Relaxed structures: AgCd2GaO4

In AgCd2GaO4, every Ag atom was replaced by Na, Cu or Au. Each began in the structure of AgCd2GaO4, and the atoms and the lattice relaxed within its symmetry.

AgCd2GaO4 (I-42m), relaxed in r2SCAN+rVV10:
{"group": "I-42m", "cell": {"a": 5.204, "c": 8.612}, "sites": [["Ag", "2a", 0, 0, 0], ["Cd", "4d", 0, 0.5, 0.25], ["Ga", "2b", 0, 0, 0.5], ["O", "8i", 0.2091, 0.2091, 0.6179]]}

NaCd2GaO4 (I-42m), relaxed in r2SCAN+rVV10 (doubtful: it relaxed to a cell whose proportions differ from the given one's by over 8%):
{"group": "I-42m", "cell": {"a": 5.305, "c": 8.039}, "sites": [["Cd", "4d", 0, 0.5, 0.25], ["Ga", "2b", 0, 0, 0.5], ["Na", "2a", 0, 0, 0], ["O", "8i", 0.2137, 0.2137, 0.6151]]}

CuCd2GaO4 (I-42m), spin-polarized, unstable to distortion according to a learned potential, relaxed in PBEsol:
{"group": "I-42m", "cell": {"a": 4.816, "c": 9.459}, "sites": [["Cd", "4d", 0, 0.5, 0.25], ["Cu", "2a", 0, 0, 0], ["Ga", "2b", 0, 0, 0.5], ["O", "8i", 0.2323, 0.2323, 0.605]]}

CuCd2GaO4 (I-42m), spin-polarized, unstable to distortion according to a learned potential, relaxed in r2SCAN+rVV10:
{"group": "I-42m", "cell": {"a": 4.83, "c": 9.395}, "sites": [["Cd", "4d", 0, 0.5, 0.25], ["Cu", "2a", 0, 0, 0], ["Ga", "2b", 0, 0, 0.5], ["O", "8i", 0.2301, 0.2301, 0.605]]}

AuCd2GaO4 (I-42m), unstable to distortion according to a learned potential, relaxed in PBEsol:
{"group": "I-42m", "cell": {"a": 5.119, "c": 9.027}, "sites": [["Au", "2a", 0, 0, 0], ["Cd", "4d", 0, 0.5, 0.25], ["Ga", "2b", 0, 0, 0.5], ["O", "8i", 0.2098, 0.2098, 0.6174]]}

AuCd2GaO4 (I-42m), unstable to distortion according to a learned potential, relaxed in r2SCAN+rVV10:
{"group": "I-42m", "cell": {"a": 5.164, "c": 8.838}, "sites": [["Au", "2a", 0, 0, 0], ["Cd", "4d", 0, 0.5, 0.25], ["Ga", "2b", 0, 0, 0.5], ["O", "8i", 0.2077, 0.2077, 0.618]]}

AuCd2GaO4 (I-42m), unstable to distortion according to a learned potential, relaxed in HSE06:
{"group": "I-42m", "cell": {"a": 5.14, "c": 9.102}, "sites": [["Au", "2a", 0, 0, 0], ["Cd", "4d", 0, 0.5, 0.25], ["Ga", "2b", 0, 0, 0.5], ["O", "8i", 0.206, 0.206, 0.6189]]}

NaCd2GaO4 (I-42m), held on the lattice of AgCd2GaO4, relaxed in r2SCAN:
{"group": "I-42m", "cell": {"a": 5.182, "c": 8.827}, "sites": [["Cd", "4d", 0, 0.5, 0.25], ["Ga", "2b", 0, 0, 0.5], ["Na", "2a", 0, 0, 0], ["O", "8i", 0.212, 0.212, 0.6157]]}

NaCd2GaO4 (I-42m), held on the lattice of AgCd2GaO4, relaxed in PBEsol:
{"group": "I-42m", "cell": {"a": 5.116, "c": 8.981}, "sites": [["Cd", "4d", 0, 0.5, 0.25], ["Ga", "2b", 0, 0, 0.5], ["Na", "2a", 0, 0, 0], ["O", "8i", 0.2134, 0.2134, 0.6161]]}

NaCd2GaO4 (I-42m), held on the lattice of AgCd2GaO4, relaxed in r2SCAN+rVV10:
{"group": "I-42m", "cell": {"a": 5.205, "c": 8.611}, "sites": [["Cd", "4d", 0, 0.5, 0.25], ["Ga", "2b", 0, 0, 0.5], ["Na", "2a", 0, 0, 0], ["O", "8i", 0.2129, 0.2129, 0.6153]]}

NaCd2GaO4 (I-42m), held on the lattice of AgCd2GaO4, relaxed in HSE06:
{"group": "I-42m", "cell": {"a": 5.155, "c": 9.004}, "sites": [["Cd", "4d", 0, 0.5, 0.25], ["Ga", "2b", 0, 0, 0.5], ["Na", "2a", 0, 0, 0], ["O", "8i", 0.2107, 0.2107, 0.6167]]}
